Relaxed structures: P63/mmc SrCuAs(0001) on P3121 Se(10-10)

4 cells of SrCuAs(0001) on 3 of Se(10-10), with [2-1-10] along [1-210]; the film is strained by +2.7% and +1.7% in the plane and −1.4% along its normal. The learned potential PET-MAD placed the film on the substrate, for up to three pairs of terminations. DFT then relaxed up to 6 Å on each side of the interface, with the rest of the substrate held and the rest of the film rigid, and the same atoms of each slab alone.

The interface (24 As, 24 Cu, 54 Se and 24 Sr atoms), relaxed in r2SCAN+rVV10:
126
Lattice="4.312 0 0 0 15.0937 0 0 0 60.48" pbc="T T F"
Se 2.602 4.926 6.834
Se 2.602 9.957 6.834
Se 2.602 14.988 6.834
Se 1.185 1.598 7.613
Se 1.185 6.629 7.613
Se 1.185 11.66 7.613
Se 2.619 3.26 8.529
Se 2.619 8.291 8.529
Se 2.619 13.322 8.529
Se 0.456 5.018 10.713
Se 0.456 10.05 10.713
Se 0.456 15.081 10.713
Se 3.33 1.677 11.558
Se 3.33 6.708 11.558
Se 3.33 11.739 11.558
Se 0.491 3.354 12.409
Se 0.491 8.385 12.409
Se 0.491 13.417 12.409
Se 2.647 0 14.442
Se 2.647 5.031 14.442
Se 2.647 10.062 14.442
Se 1.174 1.677 15.292
Se 1.174 6.708 15.292
Se 1.174 11.739 15.292
Se 2.647 3.354 16.143
Se 2.647 8.385 16.143
Se 2.647 13.417 16.143
Se 0.491 0 18.176
Se 0.491 5.031 18.176
Se 0.491 10.062 18.176
Se 3.33 1.677 19.027
Se 3.33 6.708 19.027
Se 3.33 11.739 19.027
Se 0.491 3.354 19.877
Se 0.491 8.385 19.877
Se 0.491 13.417 19.877
Se 2.647 0 21.91
Se 2.647 5.031 21.91
Se 2.647 10.062 21.91
Se 1.175 1.675 22.727
Se 1.139 11.719 22.712
Se 1.206 6.72 22.835
Se 2.613 3.354 23.589
Se 2.626 8.435 23.65
Se 2.477 13.457 23.635
Se 3.873 0.446 25.889
Se 0.324 5.062 25.953
Se 0.552 12.237 26.382
Se 3.962 7.236 26.551
Se 2.253 1.798 26.888
Se 1.996 10.612 27.254
Se 3.866 3.695 27.841
Sr 2.585 13.666 28.05
Sr 1.863 6.055 28.437
Se 0.861 9.402 29.017
Cu 2.521 1.579 29.356
Se 0.323 0.345 29.687
Cu 4.086 4.283 30.532
Cu 4.073 11.216 30.57
As 1.929 3.264 30.857
Cu 1.848 7.833 30.933
As 3.995 6.68 30.973
As 3.9 13.534 30.993
As 1.927 10.236 31.119
Sr 4.032 1.534 32.611
Sr 1.843 5.345 32.977
Sr 1.81 12.812 33.023
Sr 4.032 8.992 33.061
As 1.844 0.249 35.069
Cu 1.844 2.764 35.069
As 4 4.022 35.069
Cu 4 6.538 35.069
As 1.844 7.795 35.069
Cu 1.844 10.311 35.069
As 4 11.569 35.069
Cu 4 14.085 35.069
Sr 4 1.506 37.168
Sr 1.844 5.28 37.168
Sr 4 9.053 37.168
Sr 1.844 12.827 37.168
Cu 1.844 0.249 39.267
As 1.844 2.764 39.267
Cu 4 4.022 39.267
As 4 6.538 39.267
Cu 1.844 7.795 39.267
As 1.844 10.311 39.267
Cu 4 11.569 39.267
As 4 14.085 39.267
Sr 4 1.506 41.367
Sr 1.844 5.28 41.367
Sr 4 9.053 41.367
Sr 1.844 12.827 41.367
As 1.844 0.249 43.466
Cu 1.844 2.764 43.466
As 4 4.022 43.466
Cu 4 6.538 43.466
As 1.844 7.795 43.466
Cu 1.844 10.311 43.466
As 4 11.569 43.466
Cu 4 14.085 43.466
Sr 4 1.506 45.565
Sr 1.844 5.28 45.565
Sr 4 9.053 45.565
Sr 1.844 12.827 45.565
Cu 1.844 0.249 47.664
As 1.844 2.764 47.664
Cu 4 4.022 47.664
As 4 6.538 47.664
Cu 1.844 7.795 47.664
As 1.844 10.311 47.664
Cu 4 11.569 47.664
As 4 14.085 47.664
Sr 3.999 1.499 49.716
Sr 3.999 9.046 49.716
Sr 1.844 5.299 49.772
Sr 1.844 12.846 49.772
Cu 1.845 2.857 51.758
As 3.999 4.024 51.779
Cu 1.845 10.404 51.758
As 3.999 11.57 51.779
As 1.842 0.212 51.918
Cu 4.003 6.44 51.913
As 1.842 7.759 51.918
Cu 4.003 13.987 51.913
Sr 3.994 1.571 53.53
Sr 3.994 9.118 53.53

The strained slab of P63/mmc SrCuAs(0001) alone (24 As, 24 Cu and 24 Sr atoms), relaxed in r2SCAN+rVV10:
72
Lattice="4.312 0 0 0 15.0937 0 0 0 38.4" pbc="T T F"
Sr 1.855 5.476 7.018
Sr 1.855 13.023 7.018
Cu 1.855 0.609 8.614
As 4.011 6.854 8.604
Cu 1.855 8.156 8.614
As 4.011 14.4 8.604
As 1.856 3.039 8.786
Cu 4.012 4.212 8.771
As 1.856 10.585 8.786
Cu 4.012 11.759 8.771
Sr 4.012 1.765 10.775
Sr 1.856 5.565 10.836
Sr 4.012 9.312 10.775
Sr 1.856 13.112 10.836
As 1.856 0.52 12.902
Cu 1.856 3.036 12.902
As 4.012 4.294 12.902
Cu 4.012 6.809 12.902
As 1.856 8.067 12.902
Cu 1.856 10.583 12.902
As 4.012 11.841 12.902
Cu 4.012 14.356 12.902
Sr 4.012 1.778 15.001
Sr 1.856 5.551 15.001
Sr 4.012 9.325 15.001
Sr 1.856 13.098 15.001
Cu 1.856 0.52 17.1
As 1.856 3.036 17.1
Cu 4.012 4.294 17.1
As 4.012 6.809 17.1
Cu 1.856 8.067 17.1
As 1.856 10.583 17.1
Cu 4.012 11.841 17.1
As 4.012 14.356 17.1
Sr 4.012 1.778 19.199
Sr 1.856 5.551 19.199
Sr 4.012 9.325 19.199
Sr 1.856 13.098 19.199
As 1.856 0.52 21.299
Cu 1.856 3.036 21.299
As 4.012 4.294 21.299
Cu 4.012 6.809 21.299
As 1.856 8.067 21.299
Cu 1.856 10.583 21.299
As 4.012 11.841 21.299
Cu 4.012 14.356 21.299
Sr 4.012 1.778 23.398
Sr 1.856 5.551 23.398
Sr 4.012 9.325 23.398
Sr 1.856 13.098 23.398
Cu 1.856 0.52 25.497
As 1.856 3.036 25.497
Cu 4.012 4.294 25.497
As 4.012 6.809 25.497
Cu 1.856 8.067 25.497
As 1.856 10.583 25.497
Cu 4.012 11.841 25.497
As 4.012 14.356 25.497
Sr 4.011 1.771 27.549
Sr 4.011 9.318 27.549
Sr 1.856 5.571 27.605
Sr 1.856 13.118 27.605
Cu 1.857 3.129 29.591
As 4.011 4.295 29.612
Cu 1.857 10.676 29.591
As 4.011 11.842 29.612
Cu 4.015 6.712 29.746
Cu 4.015 14.258 29.746
As 1.855 0.484 29.75
As 1.855 8.031 29.75
Sr 4.006 1.843 31.362
Sr 4.006 9.389 31.362
